Relaxed structures: Pnma SnSe(100) on F-43m BeTe(110)

6 cells of SnSe(100) on 5 of BeTe(110), with [02-1] along [1-11]; the film is strained by +4.2% and −4.9% in the plane and +0.6% along its normal. The learned potential PET-MAD placed the film on the substrate, for up to three pairs of terminations. DFT then relaxed up to 6 Å on each side of the interface, with the rest of the substrate held and the rest of the film rigid, and the same atoms of each slab alone.

The interface (50 Be, 48 Se, 48 Sn and 50 Te atoms), relaxed in r2SCAN+rVV10:
196
Lattice="-7.983 5.6448 0 -3.9915 -11.2897 0 0 0 56" pbc="T T F"
Te -3.986 -9.989 7.062
Te -7.978 -4.344 7.062
Te -3.986 -4.344 7.062
Te -7.978 1.301 7.062
Te -3.986 1.301 7.062
Be -5.982 -8.877 7.703
Be -9.974 -3.232 7.703
Be -5.982 -3.232 7.703
Be -1.99 -3.232 7.703
Be -5.982 2.413 7.703
Be -3.989 -11.277 9.144
Be -7.981 -5.632 9.144
Be -3.989 -5.632 9.144
Be -7.981 0.013 9.144
Be -3.989 0.013 9.144
Te -9.976 -7.053 9.226
Te -5.985 -7.053 9.226
Te -9.976 -1.408 9.226
Te -5.985 -1.408 9.226
Te -1.993 -1.408 9.226
Te -3.99 -9.89 11.191
Be -5.985 -8.478 11.217
Te -7.981 -4.246 11.191
Te -3.989 -4.246 11.191
Be -9.977 -2.833 11.217
Be -5.985 -2.833 11.217
Be -1.994 -2.833 11.217
Te -7.981 1.399 11.191
Te -3.989 1.399 11.191
Be -5.985 2.812 11.217
Te -5.987 -7.056 13.187
Be -7.983 -5.645 13.187
Be -3.991 -5.645 13.187
Te -9.979 -1.411 13.187
Te -5.987 -1.411 13.187
Te -1.996 -1.411 13.187
Be -7.983 0 13.187
Be -3.991 0 13.187
Be 0 0 13.187
Te -5.987 4.234 13.187
Te -3.991 -9.879 15.183
Be -5.987 -8.467 15.183
Te -7.983 -4.234 15.183
Te -3.991 -4.234 15.183
Be -9.979 -2.822 15.183
Be -5.987 -2.822 15.183
Be -1.996 -2.822 15.183
Te -7.983 1.411 15.183
Te -3.991 1.411 15.183
Be -5.987 2.822 15.183
Te -5.987 -7.056 17.179
Be -7.983 -5.645 17.179
Be -3.991 -5.645 17.179
Te -9.979 -1.411 17.179
Te -5.987 -1.411 17.179
Te -1.996 -1.411 17.179
Be -7.983 0 17.179
Be -3.991 0 17.179
Be 0 0 17.179
Te -5.987 4.234 17.179
Te -3.991 -9.879 19.174
Be -5.987 -8.467 19.174
Te -7.983 -4.234 19.174
Te -3.991 -4.234 19.174
Be -9.979 -2.822 19.174
Be -5.987 -2.822 19.174
Be -1.996 -2.822 19.174
Te -7.983 1.411 19.174
Te -3.991 1.411 19.174
Be -5.987 2.822 19.174
Te -5.988 -7.066 21.171
Be -7.982 -5.651 21.155
Be -3.993 -5.651 21.153
Te -9.981 -1.42 21.168
Te -5.987 -1.421 21.173
Te -1.993 -1.421 21.175
Be -7.983 -0.007 21.152
Be -3.991 -0.009 21.152
Te -5.985 4.224 21.171
Be -7.982 5.638 21.153
Te -7.98 1.421 23.149
Te -3.993 1.419 23.149
Te -3.994 -9.869 23.152
Be -5.992 -8.459 23.2
Te -7.982 -4.224 23.153
Te -3.987 -4.22 23.15
Be -9.977 -2.821 23.185
Be -5.984 -2.81 23.209
Be -1.992 -2.809 23.212
Be -5.987 2.832 23.199
Be -7.998 -5.99 24.739
Be -3.983 -6.01 24.703
Be -7.97 -0.382 24.691
Be -3.99 -0.383 24.694
Be -7.981 5.264 24.699
Te -5.989 -7.138 25.257
Te -9.972 -1.524 25.264
Te -5.98 -1.524 25.291
Te -1.994 -1.513 25.29
Te -5.99 4.12 25.279
Sn -7.695 -4.598 28.489
Sn -3.713 -2.724 28.541
Sn -5.718 1.05 28.539
Sn -7.713 4.756 28.62
Sn -5.741 -8.388 28.655
Sn -9.772 -0.883 28.724
Se -5.089 -5.604 28.799
Se -11.069 -3.698 28.781
Se -3.108 0.045 28.799
Se -9.073 1.957 28.777
Se -9.077 -7.514 28.899
Se -7.146 -1.862 28.872
Se -8.099 -4.689 31.173
Se -4.103 -2.771 31.241
Se -6.113 0.959 31.221
Se -8.104 4.755 31.294
Se -6.083 -8.425 31.361
Se -10.115 -0.89 31.406
Sn -4.748 -5.496 31.538
Sn -10.706 -3.66 31.509
Sn -2.735 0.123 31.537
Sn -8.718 1.997 31.503
Sn -8.696 -7.405 31.601
Sn -6.711 -1.767 31.571
Sn -4.529 -7.762 34.322
Sn -10.516 -5.88 34.322
Sn -6.524 -3.998 34.322
Sn -2.533 -2.117 34.322
Sn -8.52 -0.235 34.322
Sn -4.529 1.646 34.322
Se -5.12 -10.447 34.653
Se -7.116 -6.684 34.653
Se -3.124 -4.802 34.653
Se -9.111 -2.92 34.653
Se -5.12 -1.039 34.653
Se -7.116 2.724 34.653
Se -4.125 -7.621 37.048
Se -10.112 -5.74 37.048
Se -6.12 -3.858 37.048
Se -2.129 -1.976 37.048
Se -8.116 -0.095 37.048
Se -4.125 1.787 37.048
Sn -7.524 -6.815 37.378
Sn -3.532 -4.934 37.378
Sn -9.519 -3.052 37.378
Sn -5.528 -1.17 37.378
Sn -1.536 0.711 37.378
Sn -7.524 2.593 37.378
Sn -5.6 -8.294 40.103
Sn -7.596 -4.531 40.103
Sn -3.604 -2.65 40.103
Sn -9.592 -0.768 40.103
Sn -5.6 1.114 40.103
Sn -7.596 4.877 40.103
Se -9.002 -7.494 40.433
Se -5.011 -5.612 40.433
Se -10.998 -3.731 40.433
Se -7.006 -1.849 40.433
Se -3.015 0.032 40.433
Se -9.002 1.914 40.433
Se -6.005 -8.439 42.828
Se -8 -4.676 42.828
Se -4.009 -2.794 42.828
Se -9.996 -0.912 42.828
Se -6.005 0.969 42.828
Se -8 4.732 42.828
Sn -8.592 -7.358 43.16
Sn -4.601 -5.476 43.16
Sn -10.588 -3.594 43.16
Sn -6.596 -1.713 43.16
Sn -2.605 0.169 43.16
Sn -8.592 2.051 43.16
Sn -4.426 -7.778 45.948
Sn -10.413 -5.896 45.948
Sn -6.422 -4.015 45.948
Sn -2.43 -2.133 45.948
Sn -8.417 -0.252 45.948
Sn -4.426 1.63 45.948
Se -5.046 -10.5 46.219
Se -7.042 -6.737 46.219
Se -3.05 -4.855 46.219
Se -9.037 -2.973 46.219
Se -5.046 -1.092 46.219
Se -7.042 2.671 46.219
Se -4.051 -7.678 48.643
Se -10.039 -5.796 48.643
Se -6.047 -3.915 48.643
Se -2.056 -2.033 48.643
Se -8.043 -0.151 48.643
Se -4.051 1.73 48.643
Sn -7.422 -6.816 48.921
Sn -3.43 -4.934 48.921
Sn -9.418 -3.053 48.921
Sn -5.426 -1.171 48.921
Sn -1.435 0.71 48.921
Sn -7.422 2.592 48.921

The strained slab of Pnma SnSe(100) alone (48 Se and 48 Sn atoms), relaxed in r2SCAN+rVV10:
96
Lattice="-7.983 5.6448 0 -3.9915 -11.2897 0 0 0 33.6" pbc="T T F"
Sn -5.73 -8.405 6.644
Sn -7.726 -4.641 6.644
Sn -3.735 -2.76 6.644
Sn -9.722 -0.878 6.644
Sn -5.73 1.003 6.644
Sn -7.726 4.766 6.644
Se -9.108 -7.515 6.904
Se -5.116 -5.633 6.904
Se -11.104 -3.752 6.904
Se -7.112 -1.87 6.904
Se -3.121 0.011 6.904
Se -9.108 1.893 6.904
Se -6.117 -8.462 9.328
Se -8.113 -4.699 9.328
Se -4.122 -2.817 9.328
Se -10.109 -0.936 9.328
Se -6.117 0.946 9.328
Se -8.113 4.709 9.328
Sn -8.724 -7.433 9.61
Sn -4.732 -5.552 9.61
Sn -10.72 -3.67 9.61
Sn -6.728 -1.789 9.61
Sn -2.737 0.093 9.61
Sn -8.724 1.975 9.61
Sn -4.548 -7.845 12.383
Sn -10.535 -5.964 12.383
Sn -6.543 -4.082 12.383
Sn -2.552 -2.2 12.383
Sn -8.539 -0.319 12.383
Sn -4.548 1.563 12.383
Se -7.134 -6.767 12.715
Se -3.143 -4.886 12.715
Se -9.13 -3.004 12.715
Se -5.139 -1.122 12.715
Se -1.147 0.759 12.715
Se -7.135 2.641 12.715
Se -4.144 -7.705 15.11
Se -10.131 -5.823 15.11
Se -6.139 -3.942 15.11
Se -2.148 -2.06 15.11
Se -8.135 -0.178 15.11
Se -4.144 1.703 15.11
Sn -7.542 -6.899 15.44
Sn -3.551 -5.017 15.44
Sn -9.538 -3.135 15.44
Sn -5.547 -1.254 15.44
Sn -1.555 0.628 15.44
Sn -7.542 2.509 15.44
Sn -5.619 -8.378 18.164
Sn -7.615 -4.615 18.164
Sn -3.623 -2.733 18.164
Sn -9.611 -0.852 18.164
Sn -5.619 1.03 18.164
Sn -7.615 4.793 18.164
Se -9.021 -7.578 18.495
Se -5.029 -5.696 18.495
Se -11.017 -3.814 18.495
Se -7.025 -1.933 18.495
Se -3.034 -0.051 18.495
Se -9.021 1.831 18.495
Se -6.024 -8.522 20.89
Se -8.019 -4.759 20.89
Se -4.028 -2.878 20.89
Se -10.015 -0.996 20.89
Se -6.024 0.886 20.89
Se -8.019 4.649 20.89
Sn -8.611 -7.441 21.221
Sn -4.62 -5.559 21.221
Sn -10.607 -3.678 21.221
Sn -6.615 -1.796 21.221
Sn -2.624 0.085 21.221
Sn -8.611 1.967 21.221
Sn -4.445 -7.862 24.009
Sn -10.432 -5.98 24.009
Sn -6.441 -4.098 24.009
Sn -2.449 -2.217 24.009
Sn -8.436 -0.335 24.009
Sn -4.445 1.546 24.009
Se -7.06 -6.82 24.28
Se -3.069 -4.939 24.28
Se -9.056 -3.057 24.28
Se -5.065 -1.175 24.28
Se -1.073 0.706 24.28
Se -7.06 2.588 24.28
Se -4.07 -7.761 26.705
Se -10.058 -5.88 26.705
Se -6.066 -3.998 26.705
Se -2.075 -2.116 26.705
Se -8.062 -0.235 26.705
Se -4.07 1.647 26.705
Sn -7.441 -6.9 26.983
Sn -3.449 -5.018 26.983
Sn -9.437 -3.136 26.983
Sn -5.445 -1.255 26.983
Sn -1.454 0.627 26.983
Sn -7.441 2.508 26.983
